Relaxed surfaces of Ru2NbSi (Fm-3m)

Miller indices refer to the conventional cell with roughly a = 6.1 Å. A slab's termination, or an adsorbate's site, needn't be the most stable one. Unless it was free, the lattice is the bulk crystal's, which may come from another functional.

A (100) slab (4 Nb, 8 Ru and 4 Si atoms), relaxed in RPBE:
16
Lattice="4.3962 0 0 0 4.3962 0 0 0 26.8622" pbc="T T F"
Ru 0 2.198 7.65
Nb 0 0 8.751
Si 2.198 2.198 8.768
Ru 2.198 0 10.35
Ru 0 2.198 10.493
Si 0 0 11.907
Nb 2.198 2.198 11.861
Ru 2.198 0 13.379
Ru 0 2.198 13.484
Nb 0 0 15.002
Si 2.198 2.198 14.955
Ru 2.198 0 16.37
Ru 0 2.198 16.513
Si 0 0 18.095
Nb 2.198 2.198 18.111
Ru 2.198 0 19.213

A (100) slab with H added as an adsorbate (1 H, 8 Nb, 16 Ru and 8 Si atoms), relaxed in RPBE with the first 22 atoms held:
33
Lattice="4.3962 4.3962 0 -4.3962 4.3962 0 0 0 26.8622" pbc="T T F"
Ru 0 2.198 6.401
Ru 0 6.594 6.401
Nb 0 0 7.502
Si -2.198 2.198 7.518
Si 2.198 2.198 7.518
Nb 0 4.396 7.502
Ru -2.198 4.396 9.1
Ru 2.198 4.396 9.1
Ru 0 2.198 9.243
Ru 0 6.594 9.243
Nb -2.198 2.198 10.611
Nb 2.198 2.198 10.611
Si 0 0 10.658
Si 0 4.396 10.658
Ru -2.198 4.396 12.129
Ru 2.198 4.396 12.129
Ru 0 2.198 12.234
Ru 0 6.594 12.234
Si -2.198 2.198 13.705
Si 2.198 2.198 13.705
Nb 0 0 13.751
Nb 0 4.396 13.751
Ru -2.198 4.405 15.121
Ru 2.198 4.388 15.121
Ru -0.011 2.198 15.251
Ru 0.011 6.594 15.251
Si 0 0 16.849
Si 0 4.396 16.849
Nb -2.198 2.198 16.875
Nb 2.198 2.198 16.854
Ru -2.198 4.406 17.994
Ru 2.198 4.386 17.994
H 2.198 2.198 18.755

A (100) slab with H added as an adsorbate (1 H, 8 Nb, 16 Ru and 8 Si atoms), relaxed in RPBE with the first 22 atoms held:
33
Lattice="4.3962 4.3962 0 -4.3962 4.3962 0 0 0 26.8622" pbc="T T F"
Ru 0 2.198 6.401
Ru 0 6.594 6.401
Nb 0 0 7.502
Si -2.198 2.198 7.518
Si 2.198 2.198 7.518
Nb 0 4.396 7.502
Ru -2.198 4.396 9.1
Ru 2.198 4.396 9.1
Ru 0 2.198 9.243
Ru 0 6.594 9.243
Nb -2.198 2.198 10.611
Nb 2.198 2.198 10.611
Si 0 0 10.658
Si 0 4.396 10.658
Ru -2.198 4.396 12.129
Ru 2.198 4.396 12.129
Ru 0 2.198 12.234
Ru 0 6.594 12.234
Si -2.198 2.198 13.705
Si 2.198 2.198 13.705
Nb 0 0 13.751
Nb 0 4.396 13.751
Ru -2.199 4.397 15.128
Ru 2.199 4.396 15.123
Ru -0.001 2.198 15.264
Ru -0.001 6.593 15.264
Si 0.03 4.398 16.847
Si 4.364 4.399 16.846
Nb 2.196 2.211 16.882
Nb 2.196 6.582 16.88
Ru -2.201 4.4 17.972
Ru 2.198 4.402 18.044
H 2.184 4.403 19.711

A (100) slab (8 Nb, 16 Ru and 8 Si atoms), relaxed in RPBE with the first 22 atoms held:
32
Lattice="4.3962 4.3962 0 -4.3962 4.3962 0 0 0 26.8622" pbc="T T F"
Ru 0 2.198 6.401
Ru 0 6.594 6.401
Nb 0 0 7.502
Si -2.198 2.198 7.518
Si 2.198 2.198 7.518
Nb 0 4.396 7.502
Ru -2.198 4.396 9.1
Ru 2.198 4.396 9.1
Ru 0 2.198 9.243
Ru 0 6.594 9.243
Nb -2.198 2.198 10.611
Nb 2.198 2.198 10.611
Si 0 0 10.658
Si 0 4.396 10.658
Ru -2.198 4.396 12.129
Ru 2.198 4.396 12.129
Ru 0 2.198 12.234
Ru 0 6.594 12.234
Si -2.198 2.198 13.705
Si 2.198 2.198 13.705
Nb 0 0 13.751
Nb 0 4.396 13.751
Ru -2.198 4.397 15.12
Ru 2.198 4.395 15.118
Ru -0.001 2.198 15.262
Ru 0.001 6.595 15.262
Si -4.396 4.395 16.842
Si 0 4.395 16.842
Nb -2.198 2.197 16.862
Nb 2.198 2.198 16.861
Ru -2.198 4.398 17.961
Ru 2.198 4.397 17.96
